Relaxed surfaces of SrThO3 (Pnma)

Miller indices refer to the conventional cell with roughly a = 6.4 Å, b = 8.8 Å, c = 6.1 Å. A slab's termination, or an adsorbate's site, needn't be the most stable one. Unless it was free, the lattice is the bulk crystal's, which may come from another functional.

A (121) slab (48 O, 16 Sr and 16 Th atoms), relaxed in r2SCAN:
80
Lattice="8.7846 0 0 -0.2564 12.4322 0 0 0 27.6599" pbc="T T F"
O 7.745 10.912 8.125
O 4.313 2.114 8.358
O 4.45 8.338 8.373
O 2.246 5.772 8.492
O 8.639 3.963 8.571
Sr 2.286 3.281 9.045
Th 0.085 0.032 9.183
Th 4.602 0.179 9.227
Sr 6.397 3.29 9.223
Th 0.106 6.027 9.156
Th 4.295 6.377 9.206
Sr 6.6 9.218 9.254
O 2.151 11.837 9.256
Sr 2.463 9.401 9.426
O 6.774 0.876 9.647
O 6.593 6.078 9.555
O 0.264 8.257 9.995
O 4.846 10.639 10.41
O 4.029 4.418 10.471
O 0.984 1.767 10.605
O 3.617 7.524 11
O 8.365 11.332 11.115
O 0.471 5.255 11.22
O 4.274 1.062 11.279
O 6.695 3.343 11.669
Sr 2.149 0 12.048
O 6.597 8.489 11.976
Sr 6.637 0.162 12.147
Th -0.018 9.265 12.148
O 2.201 9.952 12.108
Sr 6.839 5.979 12.221
Th 0.163 3.159 12.254
Th 4.453 9.317 12.285
Th 4.494 3.153 12.359
Sr 2.452 6.076 12.592
O 2.311 3.385 13.096
O 8.464 1.261 13.459
O 4.806 5.196 13.472
O 0.592 7.498 13.493
O 5.14 11.022 13.653
O 8.165 4.568 14.007
O 5.097 1.897 14.201
O 3.929 8.091 14.166
O 8.499 10.393 14.188
O 2.209 12.205 14.564
Sr 2.068 9.514 15.068
Th 0.283 0.005 15.301
Th 0.067 6.273 15.375
Sr 6.466 9.611 15.439
Th 4.358 12.431 15.406
Sr 6.924 2.996 15.512
Th 4.539 6.325 15.512
Sr 2.628 3.158 15.612
O 2.32 5.637 15.552
O 6.708 7.101 15.684
O 6.61 12.247 15.991
O 0.503 2.096 16.38
O 4.049 10.335 16.44
O 4.94 4.258 16.545
O 0.904 8.066 16.66
O 3.793 1.391 17.054
O 0.491 11.172 17.188
O 8.459 4.95 17.25
O 4.257 7.333 17.665
O 6.788 2.281 18.013
O 6.712 9.511 18.105
Sr 2.058 6.189 18.234
Th 0.175 2.978 18.433
O 2.37 3.753 18.404
Sr 6.705 6.372 18.406
Sr 6.908 12.3 18.437
Th 4.692 3.126 18.477
Th 0.226 9.213 18.454
Th 4.414 9.563 18.504
Sr 2.235 12.309 18.615
O 4.666 11.627 19.089
O 2.274 9.818 19.168
O 0.464 1.044 19.302
O 0.071 7.252 19.287
O 5.56 4.678 19.534

A (101) slab (36 O, 12 Sr and 12 Th atoms), relaxed in r2SCAN with the first 20 atoms held:
60
Lattice="8.7846 0 0 0 8.8009 0 0 0 27.6332" pbc="T T F"
O 5.031 2.2 12.2
O 6.968 4.969 12.5
O 6.968 8.232 12.5
O 1.149 6.601 12.696
Th 0.385 0 12.973
Th 4.777 0 12.973
Th 0.385 4.4 12.973
Th 4.777 4.4 12.973
O 8.405 2.2 13.25
O 2.586 0.569 13.445
O 2.586 3.832 13.445
O 4.522 6.601 13.745
Sr 6.883 6.601 14.903
Sr 2.375 6.601 15.022
O 5.313 0.569 15.159
O 5.313 3.832 15.159
O 8.761 4.969 15.177
O 8.761 8.232 15.177
Sr 2.914 2.2 15.314
Sr 7.191 2.2 15.433
O 0.325 2.2 8.056
O 5.175 6.601 8.45
O 2.467 4.832 8.463
O 2.467 8.369 8.463
Th 0.293 0.053 8.63
Th 0.293 4.347 8.63
Th 4.656 4.414 8.637
Th 4.656 8.788 8.637
O 4.313 2.2 9.061
O 6.864 0.229 9.243
O 6.864 4.172 9.243
O 0.073 6.601 9.244
Sr 2.398 6.601 10.434
Sr 6.724 6.601 10.556
O 0.75 0.579 10.738
O 0.75 3.821 10.738
Sr 7.107 2.2 10.85
O 4.243 4.896 10.76
O 4.243 8.306 10.76
Sr 2.708 2.2 10.98
O 0.788 2.2 16.673
O 2.7 5.05 16.984
O 2.7 8.151 16.984
O 5.715 6.601 17.086
Th 4.905 0.024 17.376
Th 4.905 4.377 17.376
Th 0.493 4.453 17.404
Th 0.493 8.748 17.404
O 4.071 2.2 17.648
O 7.105 0.611 17.858
O 7.105 3.789 17.858
O 0.168 6.601 18.283
Sr 2.754 6.601 19.197
Sr 6.575 6.601 19.35
O 0.915 0.661 19.503
O 0.915 3.739 19.503
O 4.628 5.018 19.485
O 4.628 8.183 19.485
Sr 2.682 2.2 19.615
Sr 7.81 2.2 19.568

A (010) slab (24 O, 8 Sr and 8 Th atoms), relaxed in r2SCAN with the first 20 atoms held:
40
Lattice="6.1203 0 0 0 6.3016 0 0 0 31.5903" pbc="T T F"
O 1.195 1.908 12.21
O 1.865 5.059 12.21
Th 0 0 12.779
Th 3.06 3.151 12.779
O 4.255 1.243 13.348
O 4.925 4.394 13.348
O 0.731 0.355 14.979
Sr 6.037 2.856 14.979
O 2.329 3.506 14.979
Sr 3.143 6.007 14.979
O 4.255 1.243 16.611
O 4.925 4.394 16.611
Th 0 0 17.18
Th 3.06 3.151 17.18
O 1.195 1.908 17.748
O 1.865 5.059 17.748
Sr 2.977 0.295 19.38
O 3.791 2.796 19.38
Sr 0.083 3.446 19.38
O 5.389 5.946 19.38
O 4.194 1.127 8.163
O 4.987 4.278 8.163
Th 3.13 3.097 8.427
Th 6.05 6.247 8.427
O 1.327 1.706 8.978
O 1.733 4.857 8.978
Sr 2.952 0.241 10.471
O 3.737 2.847 10.543
Sr 0.108 3.391 10.471
O 5.443 5.998 10.543
O 1.081 2.074 21.15
O 1.979 5.224 21.15
Th 6.088 0.027 21.623
Th 3.092 3.178 21.623
O 4.228 1.263 22.248
O 4.953 4.414 22.248
Sr 0.145 2.808 23.608
Sr 2.916 5.959 23.608
O 0.708 0.456 23.682
O 2.352 3.607 23.682

A (001) slab (24 O, 8 Sr and 8 Th atoms), relaxed in r2SCAN:
40
Lattice="6.3016 0 0 0 8.8009 0 0 0 27.1904" pbc="T T F"
O 0.362 2.2 8.303
O 4.075 4.456 8.331
O 4.075 8.745 8.331
Sr 2.847 2.2 8.759
Sr 2.968 6.601 8.911
Th 6.112 0.079 9.034
Th 6.112 4.322 9.034
O 0.421 6.601 9.09
O 1.749 0.513 10.307
O 1.749 3.888 10.307
O 5.242 0.45 11.036
O 5.242 3.951 11.036
O 3.562 6.601 11.263
Sr 0.392 2.2 12.013
Th 3.195 4.403 12.03
Th 3.195 8.798 12.03
Sr 6.046 6.601 12.221
O 2.901 2.2 12.755
O 1.372 5.041 13.34
O 1.372 8.161 13.34
O 4.523 5.041 13.851
O 4.523 8.161 13.851
O 6.052 2.2 14.435
Sr 2.895 6.601 14.97
Sr 3.543 2.2 15.178
Th 0.044 4.403 15.161
Th 0.044 8.798 15.161
O 0.411 6.601 15.928
O 2.091 0.45 16.154
O 2.091 3.951 16.154
O 4.9 0.513 16.883
O 4.9 3.888 16.883
O 3.572 6.601 18.101
Th 2.961 0.079 18.156
Th 2.961 4.322 18.156
Sr 6.119 6.601 18.28
Sr 5.998 2.2 18.431
O 3.513 2.2 18.888
O 0.925 4.456 18.859
O 0.925 8.745 18.859

A (100) slab (24 O, 8 Sr and 8 Th atoms), relaxed in r2SCAN:
40
Lattice="6.1203 0 0 0 8.8009 0 0 0 27.5582" pbc="T T F"
O 0.964 4.53 8.312
O 0.964 8.672 8.312
O 3.719 6.601 8.73
Sr 0.12 2.2 8.982
Th 2.957 4.464 9.101
Th 2.957 8.737 9.101
Sr 6.096 6.601 9.199
O 2.511 2.2 9.355
O 4.823 0.582 10.357
O 4.823 3.819 10.357
O 2.004 4.916 11.054
O 2.004 8.285 11.054
O 5.433 6.601 11.808
Sr 3.231 2.2 11.884
Th 0.02 4.418 12.178
Th 0.02 8.784 12.178
O 0.742 2.2 12.423
Sr 3.017 6.601 12.571
O 4.334 0.564 13.493
O 4.334 3.836 13.493
O 1.274 4.965 14.065
O 1.274 8.237 14.065
Sr 6.078 2.2 14.988
O 3.802 6.601 15.135
Th 3.08 0.017 15.38
Th 3.08 4.383 15.38
Sr 0.171 6.601 15.675
O 2.372 2.2 15.75
O 5.064 0.516 16.504
O 5.064 3.884 16.504
O 1.762 4.982 17.202
O 1.762 8.219 17.202
O 5.571 6.601 18.203
Sr 3.036 2.2 18.359
Th 6.017 0.064 18.457
Th 6.017 4.337 18.457
Sr 3.18 6.601 18.576
O 0.659 2.2 18.828
O 4.024 0.129 19.246
O 4.024 4.271 19.246
